Relaxed surfaces of NiNaVO4 (Imma)

Miller indices refer to the conventional cell with roughly a = 5.9 Å, b = 6.1 Å, c = 8.4 Å. A slab's termination, or an adsorbate's site, needn't be the most stable one. Unless it was free, the lattice is the bulk crystal's, which may come from another functional.

A (111) slab (12 Na, 12 Ni, 48 O and 12 V atoms), relaxed in r2SCAN with the first 34 atoms held:
84
Lattice="8.4208 0 0 3.9993 9.4221 0 0 0 27.9051" pbc="T T F"
O 8.501 3.812 11.947
O 6.29 8.574 11.972
Na 2.316 3.782 12.071
Na 8.526 8.493 12.071
O 4.552 3.752 12.195
O 10.762 8.412 12.17
V 5.527 2.425 12.569
O 8.749 0.856 12.948
Ni 2.422 0.957 13.012
O 6.516 5.556 12.969
Ni 4.422 5.669 13.012
O 4.516 1.059 13.076
O 10.748 5.781 13.055
V 11.737 8.912 13.455
O 4.291 7.585 13.829
O 6.502 2.925 13.854
Na 8.737 2.844 13.953
Na 6.527 7.555 13.953
O 2.553 2.763 14.051
O 8.763 7.525 14.076
V 9.737 6.198 14.45
O 4.538 4.628 14.829
Ni 4.633 0.019 14.893
O 2.539 0.131 14.936
Ni 6.632 4.73 14.893
O 10.726 9.329 14.85
O 8.726 4.832 14.957
V 3.527 3.263 15.336
O 4.502 1.936 15.71
O 10.712 6.697 15.735
Na 6.738 1.905 15.834
Na 4.527 6.616 15.834
O 6.763 6.536 15.933
O 8.974 1.875 15.958
O 1.986 4.1 7.565
Na 6.328 5.794 7.901
O 8.478 5.847 8.341
O 2.604 1.149 8.368
V 9.48 4.473 8.811
O 4.759 2.528 9.297
O 8.485 3.018 9.311
Ni 8.098 7.377 9.421
O 6.178 7.48 9.371
Ni 6.589 2.953 9.61
V 3.51 1.32 9.655
O 8.386 9.21 9.905
Na 6.579 0.034 10.025
Na 4.275 4.629 10.034
O 10.555 5.037 10.089
O 4.335 9.38 10.225
O 6.536 4.762 10.265
V 5.263 8.056 10.712
Ni 8.771 1.839 11.018
O 2.4 1.76 11.055
O 8.568 6.501 11.144
O 4.229 6.675 11.202
O 6.628 1.939 11.264
Ni 10.624 6.57 11.288
V 7.531 5.139 11.603
V 1.508 0.531 16.287
Ni 10.85 8.555 16.628
O 2.428 3.747 16.655
O 8.848 8.43 16.699
O 4.47 8.595 16.794
Ni 8.748 3.846 16.861
O 6.667 3.941 16.877
V 7.83 7.025 17.181
O 2.502 0.926 17.584
O 8.752 5.684 17.718
Na 2.51 5.68 17.818
O 6.897 0.67 17.859
O 4.694 5.909 17.992
Na 4.695 0.81 18.203
V 5.547 4.391 18.236
Ni 2.527 2.695 18.284
O 6.942 7.594 18.493
Ni 5.065 7.772 18.523
O 9.042 2.687 18.648
O 4.343 3.161 18.565
V 8.039 1.182 19.088
O 6.401 4.615 19.589
O 4.557 9.258 19.554
O 7.212 1.677 20.4
Na 8.121 3.758 20.492

A (001) slab (8 Na, 8 Ni, 32 O and 8 V atoms), relaxed in r2SCAN:
56
Lattice="5.8032 0 0 0 6.1019 0 0 0 31.7398" pbc="T T F"
Na 1.794 4.577 7.263
O 2.991 0.217 7.447
O 2.991 2.835 7.449
V 2.935 1.525 8.419
O 1.323 1.525 9.338
O 4.48 1.525 9.425
O 1.377 4.576 9.592
Ni 5.771 3.062 9.673
O 4.363 4.576 9.687
Ni 5.771 6.091 9.674
V 2.872 4.576 10.607
Na 1.45 1.525 11.607
Na 4.318 1.525 11.65
O 2.872 3.241 11.65
O 2.872 5.911 11.65
O 5.792 3.226 11.675
O 5.792 5.926 11.675
V 5.781 4.576 12.686
O 1.452 4.576 13.663
O 4.301 4.576 13.655
Ni 2.874 0.002 13.754
Ni 2.873 3.048 13.754
O 1.442 1.525 13.866
O 4.308 1.525 13.877
V 5.78 1.525 14.869
O 2.877 0.183 15.847
O 2.877 2.867 15.847
O 5.779 0.183 15.892
O 5.779 2.867 15.892
Na 1.427 4.576 15.874
Na 4.329 4.576 15.866
V 2.878 1.525 16.871
O 1.406 1.525 17.863
O 4.344 1.525 17.874
Ni 5.775 0.002 17.986
Ni 5.775 3.048 17.986
O 1.4 4.576 18.085
O 4.354 4.576 18.077
V 2.88 4.576 19.054
Na 1.417 1.525 20.09
Na 4.352 1.525 20.132
O 2.89 3.226 20.065
O 5.774 3.241 20.09
O 2.89 5.926 20.064
O 5.774 5.911 20.09
V 5.773 4.576 21.132
Ni 2.87 3.062 22.066
O 1.462 4.576 22.053
O 4.279 4.576 22.148
Ni 2.87 6.091 22.066
O 1.578 1.525 22.315
O 4.225 1.525 22.401
V 0.033 1.525 23.32
O 0.09 0.217 24.292
O 0.089 2.835 24.291
Na 4.696 4.577 24.477

A (120) slab (16 Na, 16 Ni, 64 O and 16 V atoms), relaxed in r2SCAN:
112
Lattice="8.4316 0 0 0 13.1127 0 0 0 26.6527" pbc="T T F"
O 1.762 3.555 7.183
O 6.693 10.219 7.195
Na 6.23 1.813 7.668
O 8.413 1.782 8.215
O 8.401 8.41 8.265
V 1.075 3.147 8.562
V 7.33 9.747 8.581
Na 1.979 10.505 8.589
O 6.062 12.953 8.617
O 2.417 6.406 8.669
Ni 0.562 6.687 8.813
Ni 7.97 13.108 8.86
Na 6.428 4.522 9.232
O 0.197 4.656 9.193
O 8.326 11.203 9.233
O 4.271 4.54 9.489
O 4.074 11.147 9.472
O 2.31 2.565 9.664
O 6.07 9.187 9.666
O 6.25 2.445 10.04
V 3.239 5.82 10.009
V 5.168 12.368 9.966
Ni 4.238 2.662 10.14
Ni 4.148 9.212 10.124
O 2.176 8.985 10.163
Na 2.086 0.469 10.488
Na 6.386 7.162 10.565
O 8.263 0.515 10.722
O 4.276 0.638 10.653
O 0.179 7.062 10.707
O 4.18 7.188 10.68
O 2.112 5.217 11.145
O 6.294 11.777 11.087
V 7.259 1.862 11.296
Ni 0.04 5.115 11.287
Ni 0.029 11.633 11.28
V 1.163 8.402 11.36
O 6.372 5.045 11.453
O 2.074 11.566 11.46
Na 2.078 3.102 11.899
O 8.281 3.144 11.932
Na 6.338 9.685 11.892
O 0.126 9.703 11.965
O 4.331 3.14 12.072
O 4.112 9.691 12.061
O 6.256 1.283 12.514
O 2.175 7.8 12.565
Ni 4.183 1.146 12.672
V 5.353 4.46 12.678
Ni 4.246 7.707 12.675
V 3.094 11.006 12.672
O 2.134 1.028 12.76
O 6.309 7.607 12.777
O 4.352 5.748 13.345
O 8.316 5.663 13.319
O 0.137 12.23 13.308
O 4.1 12.315 13.333
Na 6.335 12.282 13.298
Na 2.12 5.697 13.355
O 6.35 3.837 13.892
O 2.093 10.371 13.876
V 1.138 0.405 13.974
Ni 8.398 3.719 13.981
V 7.31 6.972 13.98
Ni 0.03 10.271 13.977
O 2.041 3.583 14.138
O 6.391 10.178 14.088
O 0.115 1.726 14.581
O 8.328 8.287 14.592
O 4.065 1.722 14.721
O 4.342 8.276 14.688
Na 6.294 1.763 14.754
Na 2.122 8.293 14.761
O 6.289 6.412 15.193
O 2.156 12.933 15.2
V 5.379 9.576 15.292
V 3.043 3.003 15.356
Ni 4.245 6.345 15.372
Ni 4.256 12.864 15.365
O 6.328 12.761 15.508
O 2.078 6.202 15.566
O 4.048 4.351 15.93
O 4.395 10.916 15.946
O 0.06 4.227 16
O 8.396 10.79 15.973
Na 2.171 10.816 16.088
Na 6.301 4.396 16.165
Ni 0.022 2.203 16.513
Ni 8.364 8.766 16.528
O 6.392 8.993 16.49
O 2.034 2.421 16.613
V 7.454 12.158 16.644
V 0.952 5.61 16.687
O 6.526 2.3 16.988
O 1.854 8.791 16.987
O 0.055 0.325 17.164
O 8.29 6.831 17.181
Na 2.212 0.343 17.421
O 4.111 6.775 17.42
O 4.413 0.209 17.46
Ni 3.754 4.87 17.793
Ni 4.778 11.291 17.84
O 1.847 5.025 18.036
O 6.633 11.572 17.984
V 5.291 1.719 18.091
Na 6.195 7.474 18.064
V 3.114 8.231 18.072
O 4.198 3.083 18.438
O 4.185 9.568 18.387
Na 2.014 3.052 18.985
O 5.978 1.311 19.47
O 2.478 7.76 19.458

A (100) slab (8 Na, 8 Ni, 32 O and 8 V atoms), relaxed in r2SCAN:
56
Lattice="6.1019 0 0 0 8.4316 0 0 0 26.459" pbc="T T F"
Na 1.525 2.526 7.116
O 4.576 3.782 7.486
O 1.525 4.639 7.459
O 3.152 1.805 8.636
O 6.001 1.805 8.636
O 0.159 6.605 8.727
O 2.892 6.605 8.727
V 4.576 2.858 8.783
V 1.525 5.542 8.803
Ni 0.007 8.412 9.202
Ni 3.044 8.412 9.201
Na 4.576 6.129 10.047
Na 1.525 2.219 10.171
O 4.576 3.928 10.255
O 1.526 4.428 10.266
O 4.576 0.066 10.423
O 1.525 8.381 10.447
Ni 0.002 4.203 11.67
Ni 3.049 4.203 11.67
O 0.16 6.302 11.741
O 2.891 6.302 11.741
O 3.209 2.105 11.761
O 5.944 2.105 11.761
V 4.576 1.122 11.86
V 1.525 7.287 11.858
O 4.576 4.044 13.129
O 1.525 4.36 13.134
Na 1.525 2.097 13.249
Na 4.576 6.313 13.21
O 4.576 0.144 13.325
O 1.525 8.26 13.33
V 4.576 3.071 14.601
V 1.526 5.338 14.599
O 3.211 2.087 14.718
O 5.942 2.087 14.718
O 0.158 6.321 14.698
O 2.893 6.321 14.698
Ni 3.053 8.418 14.789
Ni 6.1 8.418 14.789
O 4.576 4.165 16.012
O 1.526 4.282 16.036
O 4.576 0.212 16.193
O 1.526 8.144 16.204
Na 4.576 6.434 16.288
Na 1.526 1.913 16.412
Ni 3.058 4.196 17.258
Ni 6.095 4.196 17.257
V 4.576 1.326 17.656
O 3.21 2.389 17.732
O 5.943 2.389 17.732
V 1.526 7.073 17.676
O 0.101 6.021 17.823
O 2.95 6.021 17.823
O 4.577 0.423 19
O 1.526 7.998 18.973
Na 4.577 6.742 19.343

A (103) slab (20 Na, 20 Ni, 80 O and 20 V atoms), relaxed in r2SCAN:
140
Lattice="6.1019 0 0 0 19.344 0 0 0 27.4675" pbc="T T F"
O 3.577 5.376 6.664
O 0.646 14.713 6.801
Na 4.757 15.655 6.971
Na 1.53 5.954 7.06
O 2.598 16.7 7.301
O 5.426 7.367 7.406
O 5.96 4.517 7.697
V 4.767 5.714 7.727
V 1.922 15.151 7.738
Ni 0.199 8.901 7.808
O 3.148 13.922 7.803
O 5.081 17.702 8.129
O 1.834 8.094 8.247
Ni 3.223 18.297 8.17
Na 4.395 12.043 8.271
O 0.091 10.481 8.851
O 3.212 0.708 8.967
O 2.794 10.738 9.237
O 5.775 1.145 9.354
O 4.255 5.545 9.4
O 1.431 15.197 9.429
O 4.703 15.349 9.495
O 1.421 5.698 9.55
Na 4.346 9.238 9.719
V 4.809 17.089 9.692
V 1.525 7.428 9.808
Na 1.319 19.285 9.834
Ni 5.977 4.398 9.865
Ni 3.109 14.125 9.927
V 1.379 11.011 9.998
V 4.373 1.357 10.087
O 3.228 17.643 10.114
Ni 2.808 4.416 10.156
Ni 6.043 14.114 10.163
O 4.328 3.128 10.323
O 1.389 12.749 10.285
O 0.078 8.013 10.515
O 4.537 12.816 10.564
O 1.362 3.153 10.717
O 2.851 7.948 10.727
O 6.027 17.709 10.703
Na 4.537 6.637 11.234
Na 1.632 16.431 11.201
O 1.382 10.179 11.549
O 4.412 0.474 11.699
O 4.484 10.213 11.845
O 3.222 14.997 11.824
O 0.08 5.323 11.897
O 2.762 5.354 11.924
O 5.913 15.073 11.908
O 1.438 0.555 11.986
V 4.488 11.948 12.125
V 1.398 2.319 12.251
Na 4.469 3.989 12.437
Ni 5.991 8.895 12.393
Na 1.495 13.7 12.425
Ni 2.951 8.892 12.458
Ni 6.004 18.619 12.473
Ni 2.949 18.683 12.556
V 1.397 5.81 12.808
V 4.524 15.495 12.776
O 1.385 7.584 12.997
O 5.837 12.415 13.042
O 4.454 17.262 12.969
O 3.155 12.396 13.055
O 0.052 2.745 13.189
O 2.744 2.761 13.174
O 4.469 7.673 13.151
O 1.469 17.353 13.201
Na 1.415 11.102 13.675
Na 4.466 1.465 13.792
O 1.418 4.894 14.315
O 3.103 9.821 14.277
O 5.795 9.806 14.292
O 4.52 14.558 14.265
O 0.104 0.171 14.411
O 2.787 0.152 14.424
O 4.436 4.983 14.47
O 1.403 14.649 14.497
V 4.448 6.756 14.658
V 1.473 16.416 14.69
Ni 6 13.227 14.912
Ni 6.001 3.674 15.01
Na 1.418 8.578 15.031
Ni 2.952 13.291 14.994
Na 4.546 18.21 15.042
Ni 2.94 3.672 15.074
V 4.448 10.247 15.215
V 1.437 0.619 15.341
O 5.813 7.213 15.542
O 4.489 12.012 15.481
O 1.433 2.353 15.622
O 3.13 7.244 15.568
O 2.862 16.838 15.558
O 0.172 16.914 15.641
O 1.361 12.093 15.767
O 4.434 2.388 15.916
Na 1.485 5.93 16.232
Na 4.683 15.48 16.265
O 5.902 4.619 16.739
O 4.412 9.414 16.75
O 2.976 14.202 16.763
O 1.485 19.095 16.903
O 3.128 4.554 16.951
O 1.277 9.439 17.143
O 4.44 19.162 17.181
Ni 5.859 8.15 17.311
Ni 2.992 17.797 17.304
V 1.322 11.21 17.379
O 0.177 14.267 17.351
V 4.43 1.555 17.468
Ni 0.058 17.785 17.539
Ni 2.925 8.169 17.603
Na 4.37 12.626 17.632
Na 1.295 3.33 17.749
V 4.576 5.139 17.659
V 1.758 14.822 17.774
O 4.471 6.869 17.916
O 1.652 16.561 17.971
O 4.482 16.714 18.037
O 1.204 7.022 18.067
O 2.724 11.422 18.112
O 5.845 1.829 18.229
O 0.161 11.859 18.498
O 3.142 2.085 18.614
Na 1.344 0.524 19.196
O 4.884 4.473 19.22
Ni 0.172 13.614 19.296
O 2.03 14.209 19.337
Ni 3.25 3.665 19.658
V 1.715 6.851 19.74
V 4.972 16.76 19.728
O 0.097 17.989 19.663
O 2.909 8.048 19.771
O 2.374 5.199 20.06
O 5.648 15.211 20.165
Na 4.58 6.611 20.409
Na 1.706 16.255 20.497
O 3.696 17.198 20.665
O 0.525 7.19 20.802

A (112) slab (16 Na, 16 Ni, 64 O and 16 V atoms), relaxed in r2SCAN with the first 44 atoms held:
112
Lattice="8.4208 0 0 -0.4222 11.909 0 0 0 26.737" pbc="T T F"
O 0.291 1.59 11.844
O 0.08 7.545 11.844
V 7.738 2.968 11.909
O 0.328 4.424 11.859
V 7.527 8.922 11.909
O 0.117 10.378 11.859
V 5.738 0.078 11.995
Na 2.527 1.523 11.952
Ni 2.422 4.5 11.952
O 4.516 4.576 12.045
V 5.527 6.032 11.995
Na 2.316 7.477 11.952
Ni 2.211 10.454 11.952
O 4.305 10.531 12.045
O 4.763 1.455 12.06
O 4.552 7.409 12.06
Na 0.528 0.038 13.441
O 6.713 0.146 13.373
O 6.727 2.922 13.364
Ni 4.633 3.015 13.441
Na 0.317 5.992 13.441
O 6.502 6.1 13.373
O 6.516 8.877 13.364
Ni 4.422 8.97 13.441
O 2.539 3.108 13.517
O 2.553 5.884 13.509
O 2.327 9.062 13.517
O 2.342 11.839 13.509
O 4.749 1.454 14.836
O 4.502 4.575 14.821
O 4.538 7.408 14.836
O 4.291 10.53 14.821
Ni 6.843 1.53 14.929
Na 6.738 4.507 14.929
V 3.527 5.952 14.886
Ni 6.632 7.485 14.929
Na 6.527 10.462 14.929
V 3.316 11.907 14.886
O 0.517 1.607 15.022
V 1.528 3.062 14.973
O 0.553 4.44 15.037
O 0.305 7.561 15.022
V 1.316 9.017 14.973
O 0.342 10.394 15.037
Na 0.713 0.353 7.205
Na 0.502 6.308 7.205
O 2.795 0.037 7.535
O 6.149 2.535 7.546
O 2.584 5.991 7.535
O 5.938 8.489 7.546
O 2.341 2.858 7.71
O 2.13 8.813 7.71
Ni 4.302 2.757 7.779
Ni 4.091 8.712 7.779
Na 6.568 4.458 8.735
Na 6.357 10.412 8.735
O 4.353 4.447 8.802
O 4.142 10.401 8.802
O 0.36 4.49 8.875
O 0.149 10.445 8.875
O 0.23 1.57 9.029
V 1.285 3.032 9.014
V 3.351 5.841 8.954
O 0.019 7.524 9.029
V 1.074 8.986 9.014
V 3.14 11.796 8.954
O 4.57 1.312 9.098
Ni 6.61 1.622 9.092
O 4.359 7.267 9.098
Ni 6.399 7.577 9.092
O 2.244 3.126 10.426
O 2.262 5.841 10.395
Ni 0.215 5.949 10.379
O 2.033 9.08 10.426
O 2.051 11.795 10.395
Ni 0.004 11.903 10.379
Na 4.513 3.032 10.497
Na 4.302 8.986 10.497
O 6.743 0.092 10.551
O 6.754 2.961 10.552
O 6.532 6.047 10.551
O 6.543 8.915 10.552
Ni 0.632 0.061 16.269
O 2.672 0.182 16.317
Ni 0.421 6.016 16.269
O 2.461 6.137 16.317
O 2.456 3.001 16.414
O 2.245 8.956 16.414
O 7.002 0.201 16.505
O 6.791 6.156 16.505
O 7.1 3.096 16.717
O 6.889 9.051 16.717
Na 4.818 2.658 16.776
Na 4.607 8.613 16.776
Ni 2.64 4.604 17.464
Ni 2.429 10.558 17.464
O 4.491 4.692 17.63
O 4.28 10.647 17.63
O 0.772 4.82 17.784
O 0.561 10.775 17.784
V 5.791 5.75 17.943
V 5.581 11.705 17.944
V 7.9 3.641 18.113
V 7.69 9.595 18.112
Na 2.2 1.489 18.342
Na 1.991 7.444 18.342
O 5.312 1.155 18.531
O 5.1 7.11 18.53
O 0.192 2.389 18.887
O -0.019 8.343 18.886
O 6.799 4.747 19.032
O 6.589 10.701 19.032

A (121) slab (16 Na, 16 Ni, 64 O and 16 V atoms), relaxed in r2SCAN with the first 54 atoms held:
112
Lattice="10.2357 0 0 3.6553 11.342 0 0 0 26.1061" pbc="T T F"
O 10.35 3.133 10.981
O 12.178 8.804 10.981
O 9.324 0.118 11.081
O 11.152 5.789 11.081
O 4.403 0.233 11.153
O 6.231 5.904 11.153
O 5.232 2.939 11.285
O 7.06 8.61 11.285
V 7.672 0.661 11.427
V 9.499 6.332 11.427
Na 0.914 1.194 11.767
Ni 1.828 4.03 11.767
Ni 6.945 4.03 11.767
Na 2.741 6.865 11.767
Ni 3.655 9.701 11.767
Ni 8.773 9.701 11.767
V 4.392 1.727 12.107
V 6.219 7.398 12.107
O 8.659 5.121 12.249
O 10.486 10.792 12.249
O 7.66 2.156 12.381
O 9.488 7.827 12.381
O 2.739 2.27 12.454
O 4.567 7.941 12.454
O 3.541 4.926 12.554
O 5.368 10.597 12.554
Na 9.504 3.209 13.053
Na 11.332 8.88 13.053
O 5.232 1.491 13.553
O 7.06 7.162 13.553
O 6.034 4.148 13.652
O 11.348 4.262 13.725
O 7.861 9.819 13.652
O 13.176 9.933 13.725
O 10.35 1.297 13.857
O 12.178 6.968 13.857
V 4.382 4.691 13.999
V 6.209 10.362 13.999
Ni 1.828 2.388 14.339
Ni 6.945 2.388 14.339
Na 7.859 5.224 14.339
Ni 3.655 8.059 14.339
Ni 8.773 8.059 14.339
Na 9.687 10.895 14.339
V 9.509 0.086 14.679
V 11.337 5.757 14.679
O 3.541 3.479 14.821
O 5.368 9.15 14.821
O 2.542 0.514 14.953
O 7.857 0.629 15.026
O 4.37 6.185 14.953
O 9.685 6.3 15.026
O 8.659 3.285 15.125
O 10.486 8.956 15.125
O 2.144 2.607 7.37
O 3.972 8.278 7.37
Na 6.895 2.396 8.309
Na 8.722 8.067 8.31
O 10.293 4.578 8.647
O 12.121 10.249 8.647
O 4.297 1.591 8.67
O 9.278 1.939 8.715
O 6.125 7.262 8.671
O 11.106 7.61 8.715
V 2.612 2.217 8.836
V 4.439 7.888 8.836
Ni 10.014 0.042 9.197
Ni 11.842 5.714 9.197
Ni 5.254 0.191 9.433
Ni 7.082 5.862 9.433
O 1.571 0.944 9.472
V 9.472 3.416 9.53
O 3.399 6.615 9.472
V 11.3 9.087 9.53
O 2.504 3.755 9.832
O 7.732 4.02 9.811
O 4.331 9.426 9.832
O 9.56 9.692 9.811
O 6.9 0.955 9.984
O 8.728 6.626 9.984
Na 4.419 4.754 10.212
Na 6.246 10.425 10.212
Na 4.432 1.566 15.586
Na 6.26 7.237 15.586
O 1.835 5.476 16.217
O 3.663 11.147 16.217
O 0.972 2.429 16.335
O 2.799 8.1 16.335
O 6.204 2.691 16.369
O 8.031 8.362 16.369
Ni 1.689 0.602 16.647
V 9.501 3.068 16.582
O 7.156 5.502 16.634
Ni 3.517 6.273 16.647
V 11.329 8.739 16.582
O 8.984 11.173 16.634
Ni 7.045 0.82 16.837
Ni 8.873 6.491 16.837
Na 2.791 3.578 16.946
Na 4.619 9.249 16.946
V 6.153 4.242 17.32
V 7.981 9.913 17.32
O 9.608 4.565 17.397
O 11.436 10.236 17.397
O 8.639 1.912 17.494
O 4.482 4.911 17.503
O 10.467 7.583 17.494
O 6.31 10.582 17.503
Na 9.327 0.063 18.394
Na 11.154 5.734 18.395
O 6.645 3.905 18.8
O 8.472 9.576 18.8

A (211) slab (20 Na, 20 Ni, 80 O and 20 V atoms), relaxed in r2SCAN with the first 62 atoms held:
140
Lattice="10.4079 0 0 -3.2532 11.4638 0 0 0 28.54" pbc="T T F"
Ni 0 0 11.768
Na -0.813 2.866 11.768
Na 4.391 2.866 11.768
Ni -1.627 5.732 11.768
Na -2.44 8.598 11.768
Na 2.764 8.598 11.768
V 1.779 5.23 12.062
V 0.153 10.962 12.062
O 0.164 4.807 12.311
O 5.414 4.778 12.328
O -1.463 10.538 12.311
O 3.787 10.51 12.328
O 0.991 1.732 12.415
O 6.195 1.748 12.443
O -0.635 7.463 12.415
O 4.569 7.48 12.443
Ni 6.993 3.6 13.019
Ni 5.366 9.332 13.019
O 2.586 5.469 13.623
O 7.79 5.453 13.595
O 0.96 11.201 13.623
O 6.164 11.185 13.595
O 3.413 2.394 13.727
O 8.572 2.423 13.71
O 1.787 8.126 13.727
O 6.945 8.155 13.71
V 1.798 1.971 13.975
V 0.171 7.703 13.975
Ni 5.204 1.469 14.27
Na -0.813 4.335 14.27
Na 4.391 4.335 14.27
Ni 3.577 7.201 14.27
Na -2.44 10.067 14.27
Na 2.764 10.067 14.27
V 8.61 0.967 14.565
V 6.983 6.699 14.565
O 1.836 0.515 14.83
O 6.994 0.543 14.813
O 0.21 6.247 14.83
O 5.368 6.275 14.813
O 0.991 3.217 14.945
O 6.195 3.2 14.917
O -0.635 8.949 14.945
O 4.569 8.932 14.917
Ni 1.789 5.069 15.521
Ni 0.162 10.801 15.521
O 4.213 1.19 16.097
O 9.417 1.206 16.125
O 2.586 6.922 16.097
O 7.79 6.938 16.125
O 3.368 3.892 16.212
O 8.617 3.863 16.229
O 1.741 9.624 16.212
O 6.991 9.595 16.229
V 7.002 3.44 16.478
V 5.375 9.171 16.478
Na 0.813 0.072 16.772
Na 6.017 0.072 16.772
Ni 0 2.938 16.772
Na -0.813 5.804 16.772
Na 4.391 5.804 16.772
Ni -1.627 8.67 16.772
O -0.339 4.735 7.496
O -1.966 10.468 7.496
Na 0.093 1.021 8.04
Na -1.532 6.752 8.038
O 7.632 2.638 8.565
O 2.07 5.133 8.608
O 7.151 5.238 8.58
O 6.005 8.37 8.565
O 0.443 10.866 8.608
O 5.525 10.97 8.58
Na 4.534 1.446 8.922
V 0.412 4.65 8.932
Na 2.904 7.178 8.926
V -1.214 10.382 8.931
Ni 7.933 0.994 9.288
Ni 6.305 6.726 9.287
O 0.434 2.984 9.52
V 6.937 3.843 9.514
Ni 3.576 4.48 9.545
O -1.193 8.717 9.52
V 5.31 9.575 9.514
Ni 1.949 10.212 9.545
O 5.214 3.458 9.628
O 3.587 9.19 9.628
O 1.159 0.162 9.915
O -0.468 5.894 9.915
O 6.158 0.363 10.022
O 4.531 6.095 10.022
Ni 1.754 1.988 10.63
Ni 0.127 7.72 10.63
O 3.421 0.938 11.149
O 8.668 0.952 11.139
O 2.537 3.917 11.108
O 7.749 3.998 11.088
O 1.795 6.67 11.149
O 7.041 6.684 11.139
O 0.91 9.649 11.108
O 6.122 9.73 11.088
V 7.025 0.529 11.56
V 5.398 6.261 11.56
V 3.344 2.412 17.045
V 1.717 8.143 17.045
O 7.038 2.004 17.324
O 1.012 4.652 17.339
O 5.412 7.736 17.324
O -0.615 10.384 17.339
O 1.73 2.008 17.359
O 6.228 4.745 17.402
O 0.104 7.74 17.359
O 4.601 10.477 17.402
Ni 8.657 0.917 17.944
Ni 7.03 6.649 17.944
O 4.274 2.638 18.458
O 2.647 8.37 18.458
O 9.334 2.662 18.603
O 7.708 8.394 18.603
O 8.375 5.525 18.849
O 6.748 11.257 18.849
O 3.728 5.288 18.923
O 2.102 11.02 18.924
Ni 5.219 4.173 18.969
V 1.92 4.893 18.951
Ni 3.592 9.905 18.969
V 0.294 10.625 18.951
V 8.379 3.912 19.563
V 6.752 9.644 19.563
O 2.933 0.467 19.745
O 1.306 6.199 19.745
Na -0.728 7.28 19.75
Na 0.898 1.548 19.751
O 6.672 3.446 19.868
O 1.722 3.606 19.909
O 5.046 9.178 19.867
O 0.096 9.338 19.909
Na 5.076 1.463 20.179
Na 3.45 7.195 20.179
O 9.079 4.017 20.988
O 7.452 9.749 20.988
